Relaxed structures from a DFT study of interstitial F at the 1/2⟨110⟩ edge dislocation in Pd (Fm-3m)

They can include metastable forms and reference structures, such as a clean host or a free molecule. Learned potentials proposed many of the starting structures, and made any amorphous part.

The defect in the perfect supercell (FPd288), relaxed in PBEsol with the first 44 atoms held:
289
Lattice="21.9351 0 0 10.9675 20.1486 0 0 0 9.4982" pbc="T T T"
Pd 8.226 0 0
Pd 8.226 6.716 0
Pd 16.451 13.432 0
Pd 19.193 13.432 0
Pd 21.935 13.432 0
Pd 6.855 8.955 0.792
Pd 9.597 8.955 0.792
Pd 17.822 15.671 0.792
Pd 20.564 15.671 0.792
Pd 8.226 4.478 1.583
Pd 13.709 11.194 1.583
Pd 24.677 11.194 1.583
Pd 19.193 17.91 1.583
Pd 6.855 6.716 2.375
Pd 9.597 6.716 2.375
Pd 17.822 13.432 2.375
Pd 20.564 13.432 2.375
Pd 8.226 2.239 3.166
Pd 5.484 8.955 3.166
Pd 8.226 8.955 3.166
Pd 10.968 8.955 3.166
Pd 19.193 15.671 3.166
Pd 8.226 0 4.749
Pd 8.226 6.716 4.749
Pd 16.451 13.432 4.749
Pd 19.193 13.432 4.749
Pd 21.935 13.432 4.749
Pd 6.855 8.955 5.541
Pd 9.597 8.955 5.541
Pd 17.822 15.671 5.541
Pd 20.564 15.671 5.541
Pd 8.226 4.478 6.332
Pd 13.709 11.194 6.332
Pd 24.677 11.194 6.332
Pd 19.193 17.91 6.332
Pd 6.855 6.716 7.124
Pd 9.597 6.716 7.124
Pd 17.822 13.432 7.124
Pd 20.564 13.432 7.124
Pd 8.226 2.239 7.915
Pd 5.484 8.955 7.915
Pd 8.226 8.955 7.915
Pd 10.968 8.955 7.915
Pd 19.193 15.671 7.915
Pd 21.93 0.002 0.015
Pd 5.487 6.718 0.001
Pd 10.966 6.718 0.001
Pd 13.707 6.721 0
Pd 24.681 6.721 0
Pd 8.226 13.414 0.013
Pd 10.968 13.419 0.01
Pd 13.712 13.428 0.002
Pd 24.675 13.428 0.002
Pd 27.418 13.418 0.01
Pd 27.418 20.146 0.01
Pd 17.656 2.386 0.701
Pd 20.73 2.394 0.7
Pd 1.435 2.245 0.79
Pd 4.135 2.237 0.795
Pd 6.86 2.239 0.793
Pd 9.592 2.239 0.792
Pd 12.316 2.238 0.794
Pd 15.015 2.244 0.79
Pd 12.338 8.955 0.791
Pd 15.079 8.965 0.786
Pd 17.822 8.973 0.78
Pd 20.565 8.974 0.78
Pd 23.308 8.965 0.786
Pd 26.049 8.955 0.791
Pd 9.595 15.647 0.812
Pd 28.791 15.646 0.812
Pd 12.348 15.653 0.794
Pd 15.087 15.666 0.791
Pd 23.299 15.667 0.791
Pd 26.038 15.652 0.794
F 19.2 1.099 1.578
Pd 2.764 4.489 1.586
Pd 5.493 4.48 1.586
Pd 10.96 4.481 1.585
Pd 13.689 4.488 1.586
Pd 16.414 4.537 1.586
Pd 19.194 4.495 1.567
Pd 21.974 4.54 1.585
Pd 8.226 11.186 1.589
Pd 10.969 11.187 1.588
Pd 16.45 11.201 1.579
Pd 19.193 11.203 1.577
Pd 21.937 11.202 1.579
Pd 27.418 11.187 1.588
Pd 11.005 17.854 1.583
Pd 13.731 17.9 1.582
Pd 16.46 17.907 1.582
Pd 21.926 17.907 1.581
Pd 24.655 17.899 1.582
Pd 27.381 17.854 1.583
Pd 30.159 17.907 1.601
Pd 4.137 0.002 2.375
Pd 6.86 0 2.375
Pd 9.591 0 2.374
Pd 12.315 0.002 2.374
Pd 4.12 6.721 2.377
Pd 12.332 6.721 2.377
Pd 15.07 6.736 2.374
Pd 17.823 6.745 2.357
Pd 20.564 6.747 2.357
Pd 23.317 6.738 2.374
Pd 9.597 13.417 2.388
Pd 12.34 13.424 2.381
Pd 15.08 13.433 2.376
Pd 23.306 13.434 2.376
Pd 26.046 13.424 2.381
Pd 28.789 13.416 2.388
Pd 12.409 20.144 2.38
Pd 25.977 20.144 2.38
Pd 28.611 20.009 2.475
Pd 31.712 20.007 2.482
Pd 2.761 2.247 3.174
Pd 5.495 2.242 3.17
Pd 10.957 2.242 3.17
Pd 13.691 2.247 3.173
Pd 16.45 2.243 3.157
Pd 21.936 2.245 3.158
Pd 13.707 8.961 3.166
Pd 16.45 8.97 3.158
Pd 19.193 8.975 3.154
Pd 21.937 8.972 3.157
Pd 24.68 8.961 3.166
Pd 10.972 15.648 3.182
Pd 27.414 15.648 3.182
Pd 13.712 15.668 3.168
Pd 16.453 15.67 3.166
Pd 21.932 15.67 3.166
Pd 24.673 15.667 3.168
Pd 30.16 15.651 3.182
Pd 19.192 2.393 3.336
Pd 4.126 4.483 3.962
Pd 6.859 4.48 3.959
Pd 9.593 4.48 3.96
Pd 12.326 4.484 3.962
Pd 15.061 4.487 3.956
Pd 17.791 4.54 3.96
Pd 20.595 4.54 3.959
Pd 23.327 4.487 3.955
Pd 6.854 11.187 3.964
Pd 9.597 11.187 3.964
Pd 12.338 11.192 3.961
Pd 15.079 11.198 3.955
Pd 17.821 11.203 3.953
Pd 20.565 11.203 3.953
Pd 23.308 11.199 3.955
Pd 26.048 11.192 3.961
Pd 12.349 17.904 3.963
Pd 15.089 17.908 3.957
Pd 17.825 17.908 3.957
Pd 20.56 17.908 3.957
Pd 23.297 17.908 3.956
Pd 26.036 17.903 3.962
Pd 28.781 17.859 4.006
Pd 31.539 17.857 4.007
Pd 5.497 0 4.75
Pd 10.954 0 4.75
Pd 19.193 0.006 4.729
Pd 16.439 6.74 4.738
Pd 19.194 6.746 4.732
Pd 21.948 6.74 4.737
Pd 2.772 0 4.759
Pd 13.679 0 4.758
Pd 5.489 6.719 4.751
Pd 10.963 6.72 4.751
Pd 13.701 6.722 4.75
Pd 24.687 6.722 4.75
Pd 8.225 13.42 4.763
Pd 10.968 13.422 4.761
Pd 13.71 13.432 4.752
Pd 24.676 13.431 4.752
Pd 27.418 13.422 4.76
Pd 11.02 20.146 4.794
Pd 27.367 20.145 4.791
Pd 1.397 2.246 5.532
Pd 4.132 2.242 5.543
Pd 6.862 2.24 5.542
Pd 9.591 2.241 5.542
Pd 12.32 2.242 5.543
Pd 15.055 2.246 5.531
Pd 12.337 8.956 5.541
Pd 15.077 8.963 5.536
Pd 17.821 8.971 5.53
Pd 20.566 8.971 5.529
Pd 23.31 8.963 5.535
Pd 26.05 8.956 5.542
Pd 12.343 15.664 5.547
Pd 15.084 15.669 5.539
Pd 23.302 15.669 5.539
Pd 26.042 15.663 5.547
Pd 17.795 2.252 5.573
Pd 20.59 2.253 5.573
Pd 9.596 15.652 5.567
Pd 28.79 15.652 5.566
Pd 2.755 4.483 6.334
Pd 5.491 4.48 6.336
Pd 10.962 4.481 6.336
Pd 13.697 4.483 6.334
Pd 16.433 4.497 6.319
Pd 19.194 4.487 6.307
Pd 21.955 4.498 6.318
Pd 8.226 11.187 6.338
Pd 10.968 11.189 6.337
Pd 16.45 11.199 6.328
Pd 19.193 11.201 6.327
Pd 21.936 11.199 6.328
Pd 27.418 11.189 6.337
Pd 10.987 17.891 6.349
Pd 13.722 17.906 6.334
Pd 16.457 17.907 6.33
Pd 21.928 17.907 6.33
Pd 24.663 17.906 6.332
Pd 27.397 17.89 6.347
Pd 30.16 17.902 6.359
Pd 6.861 -0.001 7.123
Pd 9.59 -0.001 7.123
Pd 12.32 -0.002 7.125
Pd 4.117 6.719 7.126
Pd 12.335 6.719 7.126
Pd 15.076 6.725 7.12
Pd 17.823 6.737 7.099
Pd 20.565 6.738 7.099
Pd 23.311 6.725 7.119
Pd 9.598 13.418 7.136
Pd 12.342 13.426 7.13
Pd 15.082 13.432 7.123
Pd 23.304 13.433 7.123
Pd 26.044 13.425 7.13
Pd 28.789 13.418 7.136
Pd 12.364 20.144 7.14
Pd 15.099 20.146 7.126
Pd 26.021 20.143 7.137
Pd 28.76 20.137 7.082
Pd 31.56 20.138 7.086
Pd 2.77 2.24 7.911
Pd 5.497 2.24 7.917
Pd 10.955 2.24 7.917
Pd 13.682 2.24 7.91
Pd 16.406 2.242 7.877
Pd 19.193 2.237 7.932
Pd 21.98 2.244 7.877
Pd 13.709 8.957 7.913
Pd 16.45 8.966 7.905
Pd 19.194 8.97 7.902
Pd 21.937 8.967 7.905
Pd 24.678 8.957 7.913
Pd 10.98 15.649 7.929
Pd 27.406 15.648 7.929
Pd 30.16 15.643 7.934
Pd 13.718 15.667 7.916
Pd 16.456 15.668 7.914
Pd 21.93 15.668 7.914
Pd 24.668 15.666 7.915
Pd 4.122 4.479 8.71
Pd 6.859 4.479 8.708
Pd 9.594 4.479 8.708
Pd 12.331 4.48 8.71
Pd 15.071 4.484 8.704
Pd 17.816 4.532 8.661
Pd 20.573 4.535 8.659
Pd 23.317 4.486 8.704
Pd 6.854 11.185 8.712
Pd 9.598 11.185 8.712
Pd 12.339 11.19 8.709
Pd 15.08 11.196 8.703
Pd 17.822 11.201 8.701
Pd 20.565 11.201 8.701
Pd 23.307 11.197 8.703
Pd 26.047 11.19 8.709
Pd 28.756 17.848 8.705
Pd 31.563 17.85 8.707
Pd 12.357 17.904 8.712
Pd 15.093 17.905 8.705
Pd 17.826 17.908 8.705
Pd 20.559 17.907 8.705
Pd 23.293 17.905 8.704
Pd 26.027 17.902 8.711
Pd 30.155 19.998 9.307
Pd 16.447 6.741 9.485
Pd 19.194 6.742 9.483
Pd 21.94 6.743 9.484
Pd 13.726 20.142 9.495
Pd 16.462 20.145 9.497
Pd 21.924 20.146 9.496
Pd 24.659 20.142 9.494

The defect in the perfect supercell (FPd288), relaxed in PBEsol with the first 46 atoms held:
289
Lattice="21.9351 0 0 10.9675 20.1486 0 0 0 9.4982" pbc="T T T"
Pd 5.484 6.716 0
Pd 8.226 6.716 0
Pd 10.968 6.716 0
Pd 19.193 13.432 0
Pd 12.339 8.955 0.792
Pd 26.048 8.955 0.792
Pd 8.226 4.478 1.583
Pd 16.451 11.194 1.583
Pd 19.193 11.194 1.583
Pd 21.935 11.194 1.583
Pd 19.193 17.91 1.583
Pd 6.855 6.716 2.375
Pd 9.597 6.716 2.375
Pd 17.822 13.432 2.375
Pd 20.564 13.432 2.375
Pd 8.226 2.239 3.166
Pd 5.484 8.955 3.166
Pd 10.968 8.955 3.166
Pd 13.709 8.955 3.166
Pd 24.677 8.955 3.166
Pd 19.193 15.671 3.166
Pd 17.822 11.194 3.958
Pd 20.564 11.194 3.958
Pd 5.484 6.716 4.749
Pd 8.226 6.716 4.749
Pd 10.968 6.716 4.749
Pd 19.193 13.432 4.749
Pd 12.339 8.955 5.541
Pd 26.048 8.955 5.541
Pd 8.226 4.478 6.332
Pd 16.451 11.194 6.332
Pd 19.193 11.194 6.332
Pd 21.935 11.194 6.332
Pd 19.193 17.91 6.332
Pd 6.855 6.716 7.124
Pd 9.597 6.716 7.124
Pd 17.822 13.432 7.124
Pd 20.564 13.432 7.124
Pd 8.226 2.239 7.915
Pd 5.484 8.955 7.915
Pd 10.968 8.955 7.915
Pd 13.709 8.955 7.915
Pd 24.677 8.955 7.915
Pd 19.193 15.671 7.915
Pd 17.822 11.194 8.707
Pd 20.564 11.194 8.707
Pd 8.226 -0.001 0
Pd 8.226 13.375 0.004
Pd 16.454 13.43 0
Pd 21.932 13.431 0
Pd 13.729 20.143 0.001
Pd 16.463 20.144 0.001
Pd 21.923 20.145 0
Pd 24.656 20.144 0
Pd 1.379 2.239 0.79
Pd 4.122 2.238 0.798
Pd 6.859 2.239 0.794
Pd 9.593 2.239 0.793
Pd 12.329 2.238 0.796
Pd 15.072 2.239 0.79
Pd 17.815 2.252 0.76
Pd 20.569 2.251 0.762
Pd 6.854 8.942 0.793
Pd 9.599 8.942 0.793
Pd 15.08 8.958 0.787
Pd 17.822 8.961 0.784
Pd 20.565 8.961 0.784
Pd 23.307 8.958 0.788
Pd 9.638 15.55 0.776
Pd 28.747 15.55 0.776
Pd 12.351 15.664 0.792
Pd 15.087 15.666 0.791
Pd 17.825 15.668 0.791
Pd 20.561 15.668 0.791
Pd 23.299 15.666 0.79
Pd 26.035 15.663 0.791
Pd 2.744 4.481 1.582
Pd 5.486 4.478 1.586
Pd 10.966 4.479 1.585
Pd 13.708 4.481 1.581
Pd 16.448 4.498 1.562
Pd 19.193 4.491 1.553
Pd 21.938 4.498 1.562
Pd 8.226 11.158 1.591
Pd 10.974 11.177 1.585
Pd 13.711 11.193 1.583
Pd 24.675 11.193 1.583
Pd 27.413 11.177 1.585
Pd 30.159 17.535 1.591
Pd 10.972 17.906 1.591
Pd 13.725 17.9 1.581
Pd 16.46 17.902 1.581
Pd 21.926 17.902 1.579
Pd 24.661 17.901 1.579
Pd 27.414 17.907 1.587
F 30.167 19.578 1.575
Pd 1.503 0.015 2.391
Pd 14.95 0.016 2.389
Pd 4.113 6.718 2.373
Pd 12.339 6.718 2.373
Pd 15.08 6.728 2.366
Pd 17.822 6.732 2.357
Pd 20.564 6.732 2.358
Pd 23.306 6.727 2.367
Pd 9.603 13.378 2.387
Pd 12.339 13.429 2.376
Pd 15.081 13.432 2.375
Pd 23.305 13.432 2.375
Pd 26.047 13.428 2.375
Pd 28.784 13.378 2.387
Pd 15.127 20.146 2.378
Pd 17.833 20.146 2.375
Pd 20.553 20.146 2.374
Pd 23.26 20.147 2.376
Pd 17.52 0.134 2.513
Pd 20.868 0.134 2.522
Pd 19.192 2.261 3.122
Pd 5.504 2.243 3.173
Pd 10.948 2.243 3.172
Pd 2.792 2.259 3.182
Pd 13.659 2.26 3.18
Pd 16.36 2.329 3.184
Pd 22.026 2.33 3.185
Pd 8.226 8.943 3.172
Pd 16.45 8.963 3.161
Pd 19.193 8.965 3.158
Pd 21.935 8.963 3.161
Pd 30.16 15.552 3.223
Pd 10.961 15.663 3.169
Pd 13.709 15.67 3.167
Pd 16.452 15.668 3.167
Pd 21.934 15.668 3.166
Pd 24.677 15.67 3.165
Pd 27.425 15.663 3.168
Pd 17.819 4.508 3.927
Pd 20.567 4.508 3.927
Pd 4.127 4.489 3.963
Pd 6.859 4.481 3.959
Pd 9.592 4.481 3.959
Pd 12.325 4.489 3.963
Pd 15.059 4.514 3.959
Pd 23.328 4.514 3.96
Pd 6.854 11.175 3.971
Pd 9.597 11.175 3.971
Pd 12.338 11.194 3.96
Pd 15.08 11.196 3.957
Pd 23.306 11.196 3.957
Pd 26.047 11.194 3.959
Pd 12.351 17.912 3.958
Pd 15.09 17.907 3.958
Pd 17.826 17.906 3.957
Pd 20.561 17.907 3.957
Pd 23.296 17.907 3.956
Pd 26.035 17.913 3.955
Pd 28.783 17.912 3.956
Pd 31.539 17.911 3.958
Pd 19.193 0.02 4.687
Pd 13.705 6.728 4.75
Pd 16.451 6.732 4.739
Pd 19.193 6.738 4.731
Pd 21.935 6.732 4.74
Pd 24.681 6.728 4.749
Pd 13.709 13.433 4.748
Pd 16.452 13.432 4.749
Pd 21.934 13.432 4.749
Pd 24.677 13.433 4.747
Pd 0.113 0.019 4.801
Pd 2.802 0.009 4.772
Pd 5.507 0 4.756
Pd 8.226 0 4.752
Pd 10.945 0.001 4.756
Pd 13.649 0.009 4.77
Pd 16.34 0.019 4.797
Pd 8.225 13.399 4.784
Pd 10.965 13.43 4.757
Pd 27.421 13.43 4.756
Pd 6.864 2.243 5.547
Pd 9.588 2.243 5.546
Pd 17.804 2.261 5.473
Pd 20.584 2.261 5.473
Pd 6.854 8.949 5.546
Pd 9.598 8.95 5.545
Pd 15.08 8.96 5.539
Pd 17.822 8.964 5.535
Pd 20.564 8.964 5.535
Pd 23.306 8.96 5.539
Pd 12.339 15.671 5.539
Pd 15.081 15.67 5.54
Pd 17.823 15.669 5.54
Pd 20.563 15.669 5.54
Pd 23.304 15.67 5.538
Pd 26.046 15.671 5.537
Pd 1.415 2.262 5.559
Pd 4.143 2.251 5.558
Pd 12.309 2.251 5.557
Pd 15.037 2.262 5.558
Pd 9.596 15.669 5.563
Pd 28.789 15.669 5.562
Pd 2.755 4.49 6.338
Pd 5.493 4.484 6.34
Pd 10.959 4.485 6.34
Pd 13.697 4.49 6.338
Pd 16.449 4.488 6.314
Pd 19.193 4.511 6.286
Pd 21.938 4.487 6.315
Pd 8.226 11.182 6.348
Pd 10.97 11.192 6.337
Pd 13.711 11.194 6.331
Pd 24.675 11.194 6.33
Pd 27.416 11.192 6.336
Pd 10.979 17.902 6.339
Pd 13.717 17.908 6.336
Pd 16.456 17.907 6.332
Pd 21.93 17.907 6.332
Pd 24.668 17.908 6.334
Pd 27.406 17.903 6.335
Pd 30.16 17.922 6.327
Pd 17.781 0.018 7.007
Pd 20.606 0.018 7.008
Pd 1.404 -0.001 7.145
Pd 4.135 0.001 7.136
Pd 6.861 0 7.128
Pd 9.59 0 7.127
Pd 12.317 0.001 7.134
Pd 15.047 -0.001 7.142
Pd 4.116 6.72 7.125
Pd 12.336 6.72 7.126
Pd 15.08 6.72 7.118
Pd 17.822 6.729 7.109
Pd 20.565 6.729 7.109
Pd 23.307 6.72 7.117
Pd 9.6 13.426 7.14
Pd 12.346 13.43 7.121
Pd 15.084 13.431 7.122
Pd 23.302 13.431 7.121
Pd 26.04 13.431 7.12
Pd 28.786 13.426 7.139
Pd 19.194 2.321 7.792
Pd 2.755 2.243 7.927
Pd 5.494 2.243 7.926
Pd 10.958 2.243 7.925
Pd 13.697 2.243 7.926
Pd 16.452 2.241 7.893
Pd 21.935 2.24 7.896
Pd 8.226 8.945 7.919
Pd 16.451 8.959 7.91
Pd 19.193 8.962 7.908
Pd 21.936 8.959 7.91
Pd 10.979 15.664 7.918
Pd 13.715 15.669 7.914
Pd 16.454 15.668 7.914
Pd 21.932 15.668 7.913
Pd 24.671 15.669 7.912
Pd 27.407 15.665 7.916
Pd 30.16 15.664 7.935
Pd 4.117 4.48 8.712
Pd 6.858 4.48 8.711
Pd 9.594 4.48 8.71
Pd 12.335 4.48 8.712
Pd 15.081 4.477 8.697
Pd 17.821 4.495 8.681
Pd 20.567 4.495 8.681
Pd 23.307 4.477 8.698
Pd 6.85 11.174 8.711
Pd 9.602 11.173 8.711
Pd 12.348 11.186 8.704
Pd 15.084 11.194 8.705
Pd 23.303 11.194 8.705
Pd 26.039 11.186 8.704
Pd 12.338 17.907 8.716
Pd 15.087 17.904 8.706
Pd 17.825 17.906 8.705
Pd 20.56 17.906 8.705
Pd 23.299 17.904 8.705
Pd 26.045 17.906 8.713
Pd 28.791 17.909 8.708
Pd 31.527 17.908 8.711
Pd 19.19 0.134 9.15
Pd 0.003 0.004 9.494
Pd 16.445 0.004 9.491
Pd 13.71 6.717 9.495
Pd 16.45 6.725 9.485
Pd 19.194 6.728 9.482
Pd 21.937 6.725 9.485
Pd 24.676 6.717 9.495
Pd 10.99 13.398 9.493
Pd 13.719 13.429 9.497
Pd 24.668 13.429 9.496
Pd 27.397 13.398 9.493
